Relaxed surfaces of Lu5Sc5Ir8Si20 (Amm2)

Miller indices refer to the conventional cell with roughly a = 4.2 Å, b = 17.7 Å, c = 17.7 Å. A slab's termination, or an adsorbate's site, needn't be the most stable one. Unless it was free, the lattice is the bulk crystal's, which may come from another functional.

A (010) slab with H added as an adsorbate (1 H, 16 Ir, 10 Lu, 10 Sc and 40 Si atoms), relaxed in r2SCAN with the first 44 atoms held:
77
Lattice="8.2755 0 0 0 17.5569 0 0 0 24.024" pbc="T T F"
Si 2.93 12.413 6.183
Si 5.383 12.413 6.183
Sc 1.773 14.874 6.693
Sc 6.54 14.874 6.693
Si 1.881 10.692 7.314
Si 6.432 10.692 7.314
Si 0.019 12.807 7.395
Si 0.019 16.809 7.419
Lu 4.157 2.009 7.693
Lu 0.019 2.167 7.713
Si 4.157 16.451 7.747
Si 4.157 7.663 7.816
Si 0.019 7.591 7.897
Si 4.157 13.866 7.944
Si 4.157 5.225 8.112
Si 0.019 5.189 8.166
Ir 2.09 17.367 8.339
Ir 6.223 17.367 8.339
Ir 2.08 8.605 8.548
Ir 6.233 8.605 8.548
Ir 2.104 4.05 8.603
Ir 6.209 4.05 8.603
Ir 2.114 12.982 8.651
Ir 6.199 12.982 8.651
Sc 4.157 10.803 8.982
Sc 0.019 10.672 9.212
Si 2.071 6.277 9.328
Si 6.242 6.277 9.328
Si 2.177 15.346 9.55
Si 6.136 15.346 9.55
Si 2.099 1.861 9.567
Si 6.214 1.861 9.567
Lu 0.019 13.75 10.542
Sc 4.157 3.667 10.706
Lu 4.157 7.669 10.694
Si 2.088 9.566 10.749
Si 6.225 9.566 10.749
Si 2.088 11.891 10.749
Si 6.225 11.891 10.749
Lu 0.019 17.437 10.703
Sc 0.019 3.667 10.791
Lu 0.019 7.669 10.803
Lu 4.157 17.437 10.794
Lu 4.157 13.75 10.955
Si 2.074 1.864 11.928
Si 6.234 1.868 11.927
Si 1.988 15.352 11.94
Si 6.317 15.354 11.948
Si 2.105 6.28 12.184
Si 6.209 6.281 12.182
Sc 4.164 10.675 12.284
Sc 0.042 10.755 12.456
Ir 2.073 4.055 12.899
Ir 6.245 4.057 12.898
Ir 6.228 8.603 12.949
Ir 2.024 12.978 12.887
Ir 6.248 12.963 12.865
Ir 2.105 8.6 12.952
Ir 6.213 17.374 13.15
Ir 2.075 17.362 13.151
Si 4.159 5.182 13.334
Si 0.022 5.214 13.399
Si 8.256 13.987 13.462
Si 4.168 7.575 13.599
Si 0.029 7.649 13.685
Lu 0.017 2.02 13.797
Lu 4.154 2.185 13.78
Si 0.001 16.478 13.763
Si 4.139 12.843 14.089
Si 4.147 16.849 14.09
Si 2.383 10.637 14.24
Si 6.07 10.69 14.158
Sc 2.409 14.931 14.776
Sc 5.882 14.915 14.796
Si 1.094 12.31 15.096
Si 7.005 12.452 15.339
H 1.769 13.246 16.125

A (010) slab with CH3 added as an adsorbate (1 C, 3 H, 16 Ir, 10 Lu, 10 Sc and 40 Si atoms), relaxed in r2SCAN with the first 44 atoms held:
80
Lattice="8.2755 0 0 0 17.5569 0 0 0 24.024" pbc="T T F"
Si 2.93 12.413 6.183
Si 5.383 12.413 6.183
Sc 1.773 14.874 6.693
Sc 6.54 14.874 6.693
Si 1.881 10.692 7.314
Si 6.432 10.692 7.314
Si 0.019 12.807 7.395
Si 0.019 16.809 7.419
Lu 4.157 2.009 7.693
Lu 0.019 2.167 7.713
Si 4.157 16.451 7.747
Si 4.157 7.663 7.816
Si 0.019 7.591 7.897
Si 4.157 13.866 7.944
Si 4.157 5.225 8.112
Si 0.019 5.189 8.166
Ir 2.09 17.367 8.339
Ir 6.223 17.367 8.339
Ir 2.08 8.605 8.548
Ir 6.233 8.605 8.548
Ir 2.104 4.05 8.603
Ir 6.209 4.05 8.603
Ir 2.114 12.982 8.651
Ir 6.199 12.982 8.651
Sc 4.157 10.803 8.982
Sc 0.019 10.672 9.212
Si 2.071 6.277 9.328
Si 6.242 6.277 9.328
Si 2.177 15.346 9.55
Si 6.136 15.346 9.55
Si 2.099 1.861 9.567
Si 6.214 1.861 9.567
Lu 0.019 13.75 10.542
Sc 4.157 3.667 10.706
Lu 4.157 7.669 10.694
Si 2.088 9.566 10.749
Si 6.225 9.566 10.749
Si 2.088 11.891 10.749
Si 6.225 11.891 10.749
Lu 0.019 17.437 10.703
Sc 0.019 3.667 10.791
Lu 0.019 7.669 10.803
Lu 4.157 17.437 10.794
Lu 4.157 13.75 10.955
Si 2.076 1.869 11.926
Si 6.236 1.863 11.928
Si 1.994 15.355 11.942
Si 6.331 15.35 11.944
Si 2.103 6.279 12.18
Si 6.208 6.276 12.179
Sc 4.158 10.672 12.283
Sc 0.004 10.759 12.467
Ir 2.068 4.057 12.898
Ir 6.24 4.054 12.898
Ir 2.089 8.603 12.948
Ir 2.049 12.967 12.852
Ir 6.274 12.969 12.903
Ir 6.212 8.596 12.951
Ir 2.087 17.373 13.148
Ir 6.225 17.361 13.155
Si 4.155 5.182 13.334
Si 0.016 5.214 13.398
Si 0.044 13.984 13.461
Si 4.149 7.575 13.598
Si 0.013 7.649 13.685
Lu 0.017 2.017 13.796
Lu 4.156 2.19 13.779
Si 0.024 16.475 13.769
Si 4.144 12.841 14.065
Si 4.151 16.86 14.105
Si 5.952 10.631 14.239
Si 2.267 10.691 14.159
Sc 2.414 14.919 14.784
Sc 5.881 14.936 14.77
Si 7.208 12.304 15.138
Si 1.305 12.444 15.312
C 6.549 13.345 16.642
H 5.457 13.494 16.654
H 7.101 14.295 16.767
H 6.772 12.788 17.552

A (010) slab with CH3 added as an adsorbate (1 C, 3 H, 16 Ir, 10 Lu, 10 Sc and 40 Si atoms), relaxed in r2SCAN with the first 44 atoms held:
80
Lattice="8.2755 0 0 0 17.5569 0 0 0 24.024" pbc="T T F"
Si 2.93 12.413 6.183
Si 5.383 12.413 6.183
Sc 1.773 14.874 6.693
Sc 6.54 14.874 6.693
Si 1.881 10.692 7.314
Si 6.432 10.692 7.314
Si 0.019 12.807 7.395
Si 0.019 16.809 7.419
Lu 4.157 2.009 7.693
Lu 0.019 2.167 7.713
Si 4.157 16.451 7.747
Si 4.157 7.663 7.816
Si 0.019 7.591 7.897
Si 4.157 13.866 7.944
Si 4.157 5.225 8.112
Si 0.019 5.189 8.166
Ir 2.09 17.367 8.339
Ir 6.223 17.367 8.339
Ir 2.08 8.605 8.548
Ir 6.233 8.605 8.548
Ir 2.104 4.05 8.603
Ir 6.209 4.05 8.603
Ir 2.114 12.982 8.651
Ir 6.199 12.982 8.651
Sc 4.157 10.803 8.982
Sc 0.019 10.672 9.212
Si 2.071 6.277 9.328
Si 6.242 6.277 9.328
Si 2.177 15.346 9.55
Si 6.136 15.346 9.55
Si 2.099 1.861 9.567
Si 6.214 1.861 9.567
Lu 0.019 13.75 10.542
Sc 4.157 3.667 10.706
Lu 4.157 7.669 10.694
Si 2.088 9.566 10.749
Si 6.225 9.566 10.749
Si 2.088 11.891 10.749
Si 6.225 11.891 10.749
Lu 0.019 17.437 10.703
Sc 0.019 3.667 10.791
Lu 0.019 7.669 10.803
Lu 4.157 17.437 10.794
Lu 4.157 13.75 10.955
Si 2.075 1.853 11.928
Si 6.238 1.853 11.928
Si 2.001 15.344 11.947
Si 6.312 15.344 11.947
Si 2.105 6.288 12.177
Si 6.208 6.288 12.177
Sc 4.157 10.673 12.289
Sc 0.019 10.789 12.531
Ir 2.061 12.979 12.845
Ir 6.252 12.979 12.845
Ir 2.08 4.045 12.879
Ir 6.233 4.045 12.879
Ir 2.098 8.607 12.917
Ir 6.215 8.607 12.917
Ir 2.085 17.359 13.158
Ir 6.228 17.359 13.158
Si 4.157 5.195 13.316
Si 0.019 5.256 13.318
Si 4.157 7.615 13.589
Si 0.019 13.859 13.57
Lu 0.019 2.033 13.799
Lu 4.157 2.175 13.783
Si 0.019 16.462 13.768
Si 0.019 7.711 13.909
Si 4.157 12.801 14.105
Si 4.157 16.812 14.084
Si 2.295 10.67 14.189
Si 6.018 10.67 14.189
Sc 2.404 14.871 14.806
Sc 5.91 14.871 14.806
Si 1.245 12.405 15.312
Si 7.068 12.405 15.312
C 0.019 7.693 15.806
H 0.91 7.19 16.183
H 7.403 7.19 16.183
H 0.019 8.723 16.172

A (010) slab with O added as an adsorbate (16 Ir, 10 Lu, 1 O, 10 Sc and 40 Si atoms), relaxed in r2SCAN with the first 44 atoms held:
77
Lattice="8.2755 0 0 0 17.5569 0 0 0 24.024" pbc="T T F"
Si 2.93 12.413 6.183
Si 5.383 12.413 6.183
Sc 1.773 14.874 6.693
Sc 6.54 14.874 6.693
Si 1.881 10.692 7.314
Si 6.432 10.692 7.314
Si 0.019 12.807 7.395
Si 0.019 16.809 7.419
Lu 4.157 2.009 7.693
Lu 0.019 2.167 7.713
Si 4.157 16.451 7.747
Si 4.157 7.663 7.816
Si 0.019 7.591 7.897
Si 4.157 13.866 7.944
Si 4.157 5.225 8.112
Si 0.019 5.189 8.166
Ir 2.09 17.367 8.339
Ir 6.223 17.367 8.339
Ir 2.08 8.605 8.548
Ir 6.233 8.605 8.548
Ir 2.104 4.05 8.603
Ir 6.209 4.05 8.603
Ir 2.114 12.982 8.651
Ir 6.199 12.982 8.651
Sc 4.157 10.803 8.982
Sc 0.019 10.672 9.212
Si 2.071 6.277 9.328
Si 6.242 6.277 9.328
Si 2.177 15.346 9.55
Si 6.136 15.346 9.55
Si 2.099 1.861 9.567
Si 6.214 1.861 9.567
Lu 0.019 13.75 10.542
Sc 4.157 3.667 10.706
Lu 4.157 7.669 10.694
Si 2.088 9.566 10.749
Si 6.225 9.566 10.749
Si 2.088 11.891 10.749
Si 6.225 11.891 10.749
Lu 0.019 17.437 10.703
Sc 0.019 3.667 10.791
Lu 0.019 7.669 10.803
Lu 4.157 17.437 10.794
Lu 4.157 13.75 10.955
Si 2.083 1.863 11.936
Si 6.23 1.863 11.936
Si 2.017 15.35 11.955
Si 6.296 15.35 11.955
Si 2.096 6.302 12.183
Si 6.218 6.302 12.183
Sc 4.157 10.652 12.274
Sc 0.019 10.8 12.507
Ir 2.06 12.986 12.843
Ir 6.253 12.986 12.843
Ir 2.069 4.073 12.886
Ir 6.244 4.073 12.886
Ir 2.094 8.621 12.953
Ir 6.219 8.621 12.953
Ir 2.086 17.36 13.177
Ir 6.227 17.36 13.177
Si 4.157 5.233 13.299
Si 0.019 5.233 13.4
Si 4.157 7.617 13.608
Si 0.019 13.871 13.553
Si 0.019 7.668 13.688
Lu 0.019 2.028 13.806
Lu 4.157 2.313 13.799
Si 0.019 16.474 13.812
Si 4.157 12.674 14.138
Si 4.157 17.049 14.131
Si 2.283 10.715 14.17
Si 6.03 10.715 14.17
Sc 2.427 14.863 14.851
Sc 5.886 14.863 14.851
Si 1.241 12.424 15.326
Si 7.072 12.424 15.326
O 4.157 15.827 15.322

A (010) slab with O2H added as an adsorbate (1 H, 16 Ir, 10 Lu, 2 O, 10 Sc and 40 Si atoms), relaxed in r2SCAN with the first 44 atoms held:
79
Lattice="8.2755 0 0 0 17.5569 0 0 0 24.024" pbc="T T F"
Si 2.93 12.413 6.183
Si 5.383 12.413 6.183
Sc 1.773 14.874 6.693
Sc 6.54 14.874 6.693
Si 1.881 10.692 7.314
Si 6.432 10.692 7.314
Si 0.019 12.807 7.395
Si 0.019 16.809 7.419
Lu 4.157 2.009 7.693
Lu 0.019 2.167 7.713
Si 4.157 16.451 7.747
Si 4.157 7.663 7.816
Si 0.019 7.591 7.897
Si 4.157 13.866 7.944
Si 4.157 5.225 8.112
Si 0.019 5.189 8.166
Ir 2.09 17.367 8.339
Ir 6.223 17.367 8.339
Ir 2.08 8.605 8.548
Ir 6.233 8.605 8.548
Ir 2.104 4.05 8.603
Ir 6.209 4.05 8.603
Ir 2.114 12.982 8.651
Ir 6.199 12.982 8.651
Sc 4.157 10.803 8.982
Sc 0.019 10.672 9.212
Si 2.071 6.277 9.328
Si 6.242 6.277 9.328
Si 2.177 15.346 9.55
Si 6.136 15.346 9.55
Si 2.099 1.861 9.567
Si 6.214 1.861 9.567
Lu 0.019 13.75 10.542
Sc 4.157 3.667 10.706
Lu 4.157 7.669 10.694
Si 2.088 9.566 10.749
Si 6.225 9.566 10.749
Si 2.088 11.891 10.749
Si 6.225 11.891 10.749
Lu 0.019 17.437 10.703
Sc 0.019 3.667 10.791
Lu 0.019 7.669 10.803
Lu 4.157 17.437 10.794
Lu 4.157 13.75 10.955
Si 2.1 1.876 11.917
Si 1.976 15.317 11.945
Si 6.335 15.306 11.935
Si 6.21 1.859 11.959
Si 2.098 6.172 12.006
Si 6.21 6.231 12.038
Sc 4.157 10.665 12.295
Sc 0.016 10.798 12.535
Ir 6.243 4.08 12.849
Ir 2.066 12.966 12.846
Ir 6.259 12.972 12.842
Ir 2.096 8.581 12.917
Ir 6.217 8.61 12.931
Ir 2.075 4.07 12.967
Ir 2.086 17.332 13.083
Ir 6.228 17.314 13.069
Si 4.177 5.21 13.303
Si 0 5.28 13.337
Si 4.157 7.582 13.569
Si 0.026 13.871 13.555
Si 0.018 7.672 13.66
Si 0.02 16.471 13.779
Si 4.16 16.788 14.017
Lu 0.078 2.109 14.136
Si 4.164 12.805 14.108
Lu 4.083 2.183 14.154
Si 2.293 10.645 14.188
Si 6.011 10.672 14.199
O 2.062 2.575 14.734
Sc 2.402 14.863 14.808
Sc 5.923 14.871 14.803
O 6.256 2.471 15.158
Si 1.25 12.387 15.3
Si 7.074 12.404 15.305
H 6.274 3.186 15.807

A (010) slab with O2H added as an adsorbate (1 H, 16 Ir, 10 Lu, 2 O, 10 Sc and 40 Si atoms), relaxed in r2SCAN with the first 44 atoms held:
79
Lattice="8.2755 0 0 0 17.5569 0 0 0 24.024" pbc="T T F"
Si 2.93 12.413 6.183
Si 5.383 12.413 6.183
Sc 1.773 14.874 6.693
Sc 6.54 14.874 6.693
Si 1.881 10.692 7.314
Si 6.432 10.692 7.314
Si 0.019 12.807 7.395
Si 0.019 16.809 7.419
Lu 4.157 2.009 7.693
Lu 0.019 2.167 7.713
Si 4.157 16.451 7.747
Si 4.157 7.663 7.816
Si 0.019 7.591 7.897
Si 4.157 13.866 7.944
Si 4.157 5.225 8.112
Si 0.019 5.189 8.166
Ir 2.09 17.367 8.339
Ir 6.223 17.367 8.339
Ir 2.08 8.605 8.548
Ir 6.233 8.605 8.548
Ir 2.104 4.05 8.603
Ir 6.209 4.05 8.603
Ir 2.114 12.982 8.651
Ir 6.199 12.982 8.651
Sc 4.157 10.803 8.982
Sc 0.019 10.672 9.212
Si 2.071 6.277 9.328
Si 6.242 6.277 9.328
Si 2.177 15.346 9.55
Si 6.136 15.346 9.55
Si 2.099 1.861 9.567
Si 6.214 1.861 9.567
Lu 0.019 13.75 10.542
Sc 4.157 3.667 10.706
Lu 4.157 7.669 10.694
Si 2.088 9.566 10.749
Si 6.225 9.566 10.749
Si 2.088 11.891 10.749
Si 6.225 11.891 10.749
Lu 0.019 17.437 10.703
Sc 0.019 3.667 10.791
Lu 0.019 7.669 10.803
Lu 4.157 17.437 10.794
Lu 4.157 13.75 10.955
Si 2.081 1.869 11.927
Si 6.225 1.869 11.926
Si 2.011 15.322 11.998
Si 6.311 15.33 11.965
Si 2.106 6.263 12.171
Si 6.207 6.27 12.18
Sc 4.155 10.657 12.29
Sc 0.016 10.794 12.55
Ir 2.046 12.978 12.848
Ir 6.276 12.983 12.838
Ir 2.069 4.045 12.904
Ir 6.239 4.047 12.904
Ir 2.093 8.592 12.935
Ir 6.22 8.601 12.942
Ir 2.043 17.385 13.146
Ir 6.241 17.376 13.14
Si 0.017 5.208 13.397
Si 4.154 5.162 13.351
Si 4.157 7.574 13.595
Si 0.027 13.921 13.577
Si 0.017 7.644 13.676
Lu 0.011 1.991 13.817
Lu 4.154 2.106 13.797
Si 0.011 16.43 13.787
Si 4.137 16.67 13.763
Si 4.169 12.905 13.98
Si 2.299 10.663 14.189
Si 5.997 10.685 14.193
Sc 5.796 14.897 14.961
Sc 2.663 14.829 15.165
Si 1.227 12.388 15.278
Si 7.043 12.427 15.302
O 4.26 15.341 16.394
H 3.954 13.502 16.985
O 3.512 14.346 17.211

A (010) slab (16 Ir, 10 Lu, 10 Sc and 40 Si atoms), relaxed in r2SCAN with the first 44 atoms held:
76
Lattice="8.2755 0 0 0 17.5569 0 0 0 24.024" pbc="T T F"
Si 2.93 12.413 6.183
Si 5.383 12.413 6.183
Sc 1.773 14.874 6.693
Sc 6.54 14.874 6.693
Si 1.881 10.692 7.314
Si 6.432 10.692 7.314
Si 0.019 12.807 7.395
Si 0.019 16.809 7.419
Lu 4.157 2.009 7.693
Lu 0.019 2.167 7.713
Si 4.157 16.451 7.747
Si 4.157 7.663 7.816
Si 0.019 7.591 7.897
Si 4.157 13.866 7.944
Si 4.157 5.225 8.112
Si 0.019 5.189 8.166
Ir 2.09 17.367 8.339
Ir 6.223 17.367 8.339
Ir 2.08 8.605 8.548
Ir 6.233 8.605 8.548
Ir 2.104 4.05 8.603
Ir 6.209 4.05 8.603
Ir 2.114 12.982 8.651
Ir 6.199 12.982 8.651
Sc 4.157 10.803 8.982
Sc 0.019 10.672 9.212
Si 2.071 6.277 9.328
Si 6.242 6.277 9.328
Si 2.177 15.346 9.55
Si 6.136 15.346 9.55
Si 2.099 1.861 9.567
Si 6.214 1.861 9.567
Lu 0.019 13.75 10.542
Sc 4.157 3.667 10.706
Lu 4.157 7.669 10.694
Si 2.088 9.566 10.749
Si 6.225 9.566 10.749
Si 2.088 11.891 10.749
Si 6.225 11.891 10.749
Lu 0.019 17.437 10.703
Sc 0.019 3.667 10.791
Lu 0.019 7.669 10.803
Lu 4.157 17.437 10.794
Lu 4.157 13.75 10.955
Si 2.079 1.863 11.929
Si 6.238 1.865 11.929
Si 1.996 15.345 11.948
Si 6.313 15.347 11.947
Si 2.104 6.286 12.188
Si 6.21 6.286 12.189
Sc 4.157 10.667 12.293
Sc 0.014 10.802 12.525
Ir 2.064 12.976 12.846
Ir 6.256 12.982 12.844
Ir 2.072 4.057 12.895
Ir 6.243 4.058 12.897
Ir 6.218 8.612 12.95
Ir 2.095 8.611 12.95
Ir 2.089 17.365 13.156
Ir 6.232 17.366 13.155
Si 4.156 5.188 13.337
Si 0.02 5.223 13.393
Si 0.023 13.875 13.549
Si 4.157 7.592 13.602
Si 0.018 7.661 13.684
Si 0.022 16.451 13.744
Lu 0.02 2.01 13.801
Lu 4.157 2.173 13.781
Si 4.161 12.811 14.105
Si 4.16 16.818 14.08
Si 2.29 10.697 14.185
Si 6.015 10.702 14.189
Sc 2.41 14.878 14.802
Sc 5.909 14.879 14.803
Si 1.246 12.421 15.317
Si 7.07 12.424 15.315

A (010) slab with O added as an adsorbate (16 Ir, 10 Lu, 1 O, 10 Sc and 40 Si atoms), relaxed in RPBE with the first 44 atoms held:
77
Lattice="8.3679 0 0 0 17.7255 0 0 0 24.1082" pbc="T T F"
Si 2.96 12.528 6.169
Si 5.447 12.528 6.169
Sc 1.791 15.012 6.704
Sc 6.616 15.012 6.704
Si 1.904 10.789 7.321
Si 6.503 10.789 7.321
Si 0.019 12.928 7.393
Si 0.019 16.953 7.444
Lu 4.203 2.026 7.701
Lu 0.019 2.177 7.721
Si 4.203 7.734 7.822
Si 4.203 16.604 7.756
Si 0.019 7.662 7.905
Si 4.203 14.007 7.956
Si 4.203 5.275 8.112
Si 0.019 5.233 8.156
Ir 2.116 17.539 8.359
Ir 6.29 17.539 8.359
Ir 2.128 4.091 8.603
Ir 6.279 4.091 8.603
Ir 2.105 8.68 8.566
Ir 6.302 8.68 8.566
Ir 2.14 13.106 8.67
Ir 6.267 13.106 8.67
Sc 4.203 10.916 9.008
Sc 0.019 10.781 9.239
Si 2.092 6.327 9.383
Si 6.315 6.327 9.383
Si 2.124 1.892 9.598
Si 6.283 1.892 9.598
Si 2.201 15.494 9.578
Si 6.206 15.494 9.578
Lu 0.019 13.889 10.58
Lu 4.203 7.75 10.733
Lu 0.019 17.608 10.747
Sc 0.019 3.739 10.829
Sc 4.203 3.739 10.752
Lu 0.019 7.75 10.848
Si 2.111 9.66 10.791
Si 6.295 9.66 10.791
Si 2.111 12.005 10.791
Si 6.295 12.005 10.791
Lu 4.203 17.608 10.835
Lu 4.203 13.889 11.002
Si 2.109 1.888 11.99
Si 6.297 1.888 11.99
Si 2.043 15.497 12.01
Si 6.363 15.497 12.01
Si 2.122 6.341 12.195
Si 6.285 6.341 12.195
Sc 4.203 10.763 12.316
Sc 0.019 10.916 12.543
Ir 2.083 13.117 12.911
Ir 6.323 13.117 12.911
Ir 2.09 4.102 12.968
Ir 6.317 4.102 12.968
Ir 2.116 8.687 13.019
Ir 6.291 8.687 13.019
Ir 2.109 17.531 13.245
Ir 6.298 17.531 13.245
Si 4.203 5.283 13.377
Si 0.019 5.281 13.483
Si 0.019 13.995 13.638
Si 4.203 7.693 13.684
Si 0.019 7.739 13.766
Lu 0.019 2.048 13.882
Lu 4.203 2.328 13.88
Si 0.019 16.625 13.895
Si 2.306 10.806 14.238
Si 6.101 10.806 14.238
Si 4.203 12.781 14.217
Si 4.203 17.204 14.208
Sc 2.45 15.002 14.93
Sc 5.957 15.002 14.93
Si 1.261 12.53 15.426
Si 7.146 12.53 15.426
O 4.203 15.967 15.431

A (010) slab with CO added as an adsorbate (1 C, 16 Ir, 10 Lu, 1 O, 10 Sc and 40 Si atoms), relaxed in RPBE with the first 44 atoms held:
78
Lattice="8.3679 0 0 0 17.7255 0 0 0 24.1082" pbc="T T F"
Si 2.96 12.528 6.169
Si 5.447 12.528 6.169
Sc 1.791 15.012 6.704
Sc 6.616 15.012 6.704
Si 1.904 10.789 7.321
Si 6.503 10.789 7.321
Si 0.019 12.928 7.393
Si 0.019 16.953 7.444
Lu 4.203 2.026 7.701
Lu 0.019 2.177 7.721
Si 4.203 7.734 7.822
Si 4.203 16.604 7.756
Si 0.019 7.662 7.905
Si 4.203 14.007 7.956
Si 4.203 5.275 8.112
Si 0.019 5.233 8.156
Ir 2.116 17.539 8.359
Ir 6.29 17.539 8.359
Ir 2.128 4.091 8.603
Ir 6.279 4.091 8.603
Ir 2.105 8.68 8.566
Ir 6.302 8.68 8.566
Ir 2.14 13.106 8.67
Ir 6.267 13.106 8.67
Sc 4.203 10.916 9.008
Sc 0.019 10.781 9.239
Si 2.092 6.327 9.383
Si 6.315 6.327 9.383
Si 2.124 1.892 9.598
Si 6.283 1.892 9.598
Si 2.201 15.494 9.578
Si 6.206 15.494 9.578
Lu 0.019 13.889 10.58
Lu 4.203 7.75 10.733
Lu 0.019 17.608 10.747
Sc 0.019 3.739 10.829
Sc 4.203 3.739 10.752
Lu 0.019 7.75 10.848
Si 2.111 9.66 10.791
Si 6.295 9.66 10.791
Si 2.111 12.005 10.791
Si 6.295 12.005 10.791
Lu 4.203 17.608 10.835
Lu 4.203 13.889 11.002
Si 2.095 1.946 12.009
Si 6.312 1.877 11.967
Si 2.022 15.488 11.996
Si 6.386 15.48 12
Si 2.13 6.247 12.144
Si 6.26 6.303 12.084
Sc 4.202 10.783 12.336
Sc 0.025 10.911 12.561
Ir 2.078 13.106 12.908
Ir 6.315 13.098 12.911
Ir 6.328 4.066 12.965
Ir 2.129 8.645 13.004
Ir 6.293 8.671 13.001
Ir 2.088 17.544 13.19
Ir 6.277 17.526 13.222
Ir 2.103 4.081 13.291
Si 4.286 5.267 13.393
Si 8.301 5.36 13.404
Si 0.01 13.987 13.626
Si 4.219 7.665 13.675
Si 0.02 7.771 13.761
Si 0.012 16.572 13.802
Lu 4.277 2.135 13.875
Lu 8.303 1.933 13.97
Si 4.173 16.933 14.123
Si 4.192 12.924 14.19
Si 2.322 10.756 14.258
Si 6.093 10.774 14.252
Sc 2.408 15.002 14.876
Sc 5.96 15.007 14.872
C 1.708 3.522 15.029
Si 1.259 12.504 15.399
Si 7.133 12.52 15.415
O 1.146 2.971 15.954

A (010) slab with CO added as an adsorbate (1 C, 16 Ir, 10 Lu, 1 O, 10 Sc and 40 Si atoms), relaxed in RPBE with the first 44 atoms held:
78
Lattice="8.3679 0 0 0 17.7255 0 0 0 24.1082" pbc="T T F"
Si 2.96 12.528 6.169
Si 5.447 12.528 6.169
Sc 1.791 15.012 6.704
Sc 6.616 15.012 6.704
Si 1.904 10.789 7.321
Si 6.503 10.789 7.321
Si 0.019 12.928 7.393
Si 0.019 16.953 7.444
Lu 4.203 2.026 7.701
Lu 0.019 2.177 7.721
Si 4.203 7.734 7.822
Si 4.203 16.604 7.756
Si 0.019 7.662 7.905
Si 4.203 14.007 7.956
Si 4.203 5.275 8.112
Si 0.019 5.233 8.156
Ir 2.116 17.539 8.359
Ir 6.29 17.539 8.359
Ir 2.128 4.091 8.603
Ir 6.279 4.091 8.603
Ir 2.105 8.68 8.566
Ir 6.302 8.68 8.566
Ir 2.14 13.106 8.67
Ir 6.267 13.106 8.67
Sc 4.203 10.916 9.008
Sc 0.019 10.781 9.239
Si 2.092 6.327 9.383
Si 6.315 6.327 9.383
Si 2.124 1.892 9.598
Si 6.283 1.892 9.598
Si 2.201 15.494 9.578
Si 6.206 15.494 9.578
Lu 0.019 13.889 10.58
Lu 4.203 7.75 10.733
Lu 0.019 17.608 10.747
Sc 0.019 3.739 10.829
Sc 4.203 3.739 10.752
Lu 0.019 7.75 10.848
Si 2.111 9.66 10.791
Si 6.295 9.66 10.791
Si 2.111 12.005 10.791
Si 6.295 12.005 10.791
Lu 4.203 17.608 10.835
Lu 4.203 13.889 11.002
Si 2.097 1.882 11.961
Si 6.303 1.95 12.008
Si 2.021 15.486 11.998
Si 6.382 15.493 11.999
Si 6.277 6.234 12.143
Si 2.139 6.304 12.092
Sc 4.205 10.783 12.336
Sc 0.02 10.912 12.563
Ir 2.083 13.106 12.909
Ir 6.323 13.104 12.91
Ir 2.091 4.068 12.972
Ir 6.287 8.64 13.004
Ir 2.117 8.673 13.003
Ir 2.114 17.534 13.22
Ir 6.308 17.55 13.197
Ir 6.308 4.081 13.321
Si 0.108 5.341 13.426
Si 4.122 5.275 13.399
Si 0.02 13.992 13.63
Si 4.192 7.668 13.679
Si 0.028 7.758 13.762
Si 0.016 16.594 13.816
Lu 0.089 1.981 13.902
Lu 4.123 2.13 13.881
Si 4.22 16.927 14.115
Si 4.204 12.926 14.187
Si 2.32 10.778 14.256
Si 6.092 10.751 14.254
Sc 2.432 15.01 14.874
Sc 5.988 15.002 14.877
C 6.4 3.784 15.171
Si 1.268 12.52 15.412
Si 7.142 12.502 15.401
O 6.492 3.6 16.338

A (010) slab with N added as an adsorbate (16 Ir, 10 Lu, 1 N, 10 Sc and 40 Si atoms), relaxed in RPBE with the first 44 atoms held:
77
Lattice="8.3679 0 0 0 17.7255 0 0 0 24.1082" pbc="T T F"
Si 2.96 12.528 6.169
Si 5.447 12.528 6.169
Sc 1.791 15.012 6.704
Sc 6.616 15.012 6.704
Si 1.904 10.789 7.321
Si 6.503 10.789 7.321
Si 0.019 12.928 7.393
Si 0.019 16.953 7.444
Lu 4.203 2.026 7.701
Lu 0.019 2.177 7.721
Si 4.203 7.734 7.822
Si 4.203 16.604 7.756
Si 0.019 7.662 7.905
Si 4.203 14.007 7.956
Si 4.203 5.275 8.112
Si 0.019 5.233 8.156
Ir 2.116 17.539 8.359
Ir 6.29 17.539 8.359
Ir 2.128 4.091 8.603
Ir 6.279 4.091 8.603
Ir 2.105 8.68 8.566
Ir 6.302 8.68 8.566
Ir 2.14 13.106 8.67
Ir 6.267 13.106 8.67
Sc 4.203 10.916 9.008
Sc 0.019 10.781 9.239
Si 2.092 6.327 9.383
Si 6.315 6.327 9.383
Si 2.124 1.892 9.598
Si 6.283 1.892 9.598
Si 2.201 15.494 9.578
Si 6.206 15.494 9.578
Lu 0.019 13.889 10.58
Lu 4.203 7.75 10.733
Lu 0.019 17.608 10.747
Sc 0.019 3.739 10.829
Sc 4.203 3.739 10.752
Lu 0.019 7.75 10.848
Si 2.111 9.66 10.791
Si 6.295 9.66 10.791
Si 2.111 12.005 10.791
Si 6.295 12.005 10.791
Lu 4.203 17.608 10.835
Lu 4.203 13.889 11.002
Si 2.109 1.893 11.984
Si 6.297 1.893 11.985
Si 2.05 15.504 11.997
Si 6.357 15.505 11.996
Si 2.133 6.316 12.175
Si 6.273 6.317 12.176
Sc 4.203 10.781 12.321
Sc 0.02 10.871 12.552
Ir 2.081 13.132 12.929
Ir 6.327 13.133 12.928
Ir 2.095 4.091 12.976
Ir 6.311 4.091 12.976
Ir 2.121 8.663 13.003
Ir 6.285 8.665 13.004
Ir 2.111 17.539 13.233
Ir 6.294 17.539 13.233
Si 4.203 5.23 13.423
Si 0.018 5.284 13.459
Si 4.203 7.656 13.675
Si 0.019 7.742 13.756
Si 0.02 13.787 13.8
Lu 0.019 2.144 13.894
Lu 4.203 2.179 13.867
Si 0.019 16.852 14.028
Si 2.33 10.753 14.234
Si 6.077 10.757 14.233
Si 4.204 12.974 14.198
Si 4.203 16.928 14.163
N 0.019 15.266 14.846
Sc 2.258 15.056 14.924
Sc 6.148 15.056 14.923
Si 1.317 12.405 15.5
Si 7.091 12.406 15.501
